Relaxed surfaces of NbIr3AlPd (C2/m)

Miller indices refer to the conventional cell with roughly a = 9.6 Å, b = 5.5 Å, c = 13.3 Å, beta = 90.3°. A slab's termination, or an adsorbate's site, needn't be the most stable one. Unless it was free, the lattice is the bulk crystal's, which may come from another functional.

A (001) slab (4 Al, 12 Ir, 4 Nb and 4 Pd atoms), relaxed in r2SCAN:
24
Lattice="5.4982 0 0 2.6818 4.7998 0 0 0 26.2761" pbc="T T F"
Pd 6.002 1.882 7.515
Pd 4.57 4.322 7.515
Al 7.259 4.259 7.572
Al 3.33 1.954 7.695
Nb 0.736 0.432 9.828
Ir 3.464 0.406 9.765
Ir 2.044 2.827 9.765
Ir 4.797 2.815 9.82
Ir 2.065 1.212 12.02
Ir 4.818 1.204 12.017
Ir 3.402 3.619 12.017
Nb 6.155 3.611 11.951
Nb 3.44 2.019 14.325
Ir 6.193 2.011 14.259
Ir 4.776 4.426 14.259
Ir 7.53 4.418 14.256
Nb 0.679 0.398 16.448
Ir 3.449 0.425 16.511
Ir 2.053 2.803 16.511
Ir 4.798 2.815 16.456
Al 6.265 3.676 18.581
Al 2.336 1.371 18.704
Pd 5.025 1.308 18.761
Pd 3.593 3.748 18.761

A (001) slab with H added as an adsorbate (12 Al, 1 H, 36 Ir, 12 Nb and 12 Pd atoms), relaxed in r2SCAN with the first 36 atoms held:
73
Lattice="8.1801 4.7998 0 -0.1346 9.5997 0 0 0 26.2761" pbc="T T F"
Pd 0.503 1.882 6.265
Al 1.761 4.259 6.322
Pd 4.57 4.322 6.265
Al 7.259 4.259 6.322
Pd 3.185 6.681 6.265
Pd 1.753 9.121 6.265
Al 4.442 9.059 6.322
Pd 7.252 9.121 6.265
Pd 5.867 11.481 6.265
Al 3.33 1.954 6.445
Al 0.514 6.754 6.445
Al 6.012 6.754 6.445
Ir 2.044 2.827 8.515
Ir 0.648 5.205 8.515
Ir 6.146 5.205 8.515
Ir 4.726 7.626 8.515
Ir 3.33 10.005 8.515
Ir 7.408 12.426 8.515
Nb 0.736 0.432 8.578
Ir 4.797 2.815 8.57
Nb 3.418 5.232 8.578
Ir 1.98 7.614 8.57
Ir 7.479 7.614 8.57
Nb 6.1 10.031 8.578
Nb 0.657 3.611 10.701
Nb 6.155 3.611 10.701
Nb 3.338 8.411 10.701
Ir 2.065 1.212 10.77
Ir 3.402 3.619 10.767
Ir 2.002 6.004 10.767
Ir 4.747 6.011 10.77
Ir 7.5 6.004 10.767
Ir 0.585 8.419 10.767
Ir 6.083 8.419 10.767
Ir 4.684 10.804 10.767
Ir 7.428 10.811 10.77
Ir 0.691 2.009 13.01
Ir 2.027 4.415 13.005
Ir 4.775 4.424 13.014
Ir 7.527 4.417 13.009
Ir 3.375 6.81 13.014
Ir 1.954 9.225 13.012
Ir 4.711 9.216 13.009
Ir 7.454 9.223 13.01
Ir 6.056 11.606 13.012
Nb 3.439 2.02 13.076
Nb 0.624 6.816 13.076
Nb 6.123 6.819 13.083
Ir 4.794 2.816 15.217
Nb 3.35 5.192 15.165
Ir 1.98 7.611 15.217
Ir 7.48 7.616 15.212
Nb 0.548 9.996 15.198
Nb 6.043 10.002 15.198
Ir 2.051 2.803 15.267
Ir 0.631 5.223 15.267
Ir 6.128 5.212 15.272
Ir 4.723 7.607 15.272
Ir 3.311 10.027 15.257
Ir 7.417 12.399 15.257
Al 0.77 3.678 17.328
Al 3.464 8.528 17.325
Al 6.183 13.264 17.325
Al 5.116 6.228 17.401
Al 2.35 1.388 17.456
Pd 3.629 3.776 17.53
Pd 2.249 6.126 17.53
Pd 7.73 6.112 17.53
Pd 0.797 8.551 17.522
Pd 6.29 8.566 17.53
Pd 4.902 10.924 17.522
Al 7.722 10.974 17.456
H 3.651 5.368 18.417

A (001) slab with H added as an adsorbate (12 Al, 1 H, 36 Ir, 12 Nb and 12 Pd atoms), relaxed in r2SCAN with the first 36 atoms held:
73
Lattice="8.1801 4.7998 0 -0.1346 9.5997 0 0 0 26.2761" pbc="T T F"
Pd 0.503 1.882 6.265
Al 1.761 4.259 6.322
Pd 4.57 4.322 6.265
Al 7.259 4.259 6.322
Pd 3.185 6.681 6.265
Pd 1.753 9.121 6.265
Al 4.442 9.059 6.322
Pd 7.252 9.121 6.265
Pd 5.867 11.481 6.265
Al 3.33 1.954 6.445
Al 0.514 6.754 6.445
Al 6.012 6.754 6.445
Ir 2.044 2.827 8.515
Ir 0.648 5.205 8.515
Ir 6.146 5.205 8.515
Ir 4.726 7.626 8.515
Ir 3.33 10.005 8.515
Ir 7.408 12.426 8.515
Nb 0.736 0.432 8.578
Ir 4.797 2.815 8.57
Nb 3.418 5.232 8.578
Ir 1.98 7.614 8.57
Ir 7.479 7.614 8.57
Nb 6.1 10.031 8.578
Nb 0.657 3.611 10.701
Nb 6.155 3.611 10.701
Nb 3.338 8.411 10.701
Ir 2.065 1.212 10.77
Ir 3.402 3.619 10.767
Ir 2.002 6.004 10.767
Ir 4.747 6.011 10.77
Ir 7.5 6.004 10.767
Ir 0.585 8.419 10.767
Ir 6.083 8.419 10.767
Ir 4.684 10.804 10.767
Ir 7.428 10.811 10.77
Ir 0.695 2.01 13.013
Ir 2.029 4.416 13.012
Ir 4.773 4.424 13.006
Ir 7.528 4.417 13.001
Ir 3.374 6.815 13.006
Ir 1.959 9.226 13.013
Ir 4.71 9.217 13.012
Ir 7.461 9.221 13.006
Ir 6.056 11.609 13.006
Nb 3.439 2.018 13.083
Nb 0.625 6.819 13.072
Nb 6.123 6.819 13.072
Nb 0.676 0.397 15.197
Ir 4.802 2.818 15.2
Nb 3.36 5.196 15.2
Ir 6.133 5.226 15.249
Ir 1.981 7.613 15.21
Ir 7.477 7.616 15.21
Nb 6.04 9.999 15.2
Ir 7.419 12.405 15.249
Ir 2.062 2.809 15.28
Ir 0.626 5.228 15.257
Ir 4.735 7.596 15.257
Ir 3.323 10.03 15.28
Al 0.743 3.687 17.318
Al 6.311 3.703 17.329
Al 3.446 8.45 17.318
Al 5.006 6.151 17.448
Al 7.677 10.969 17.448
Al 2.296 1.347 17.478
Pd 2.168 6.082 17.518
Pd 7.715 6.119 17.514
Pd 6.233 8.526 17.518
Pd 0.79 8.55 17.514
Pd 3.661 3.778 17.558
Pd 4.949 10.953 17.558
H 3.639 2.135 18.466
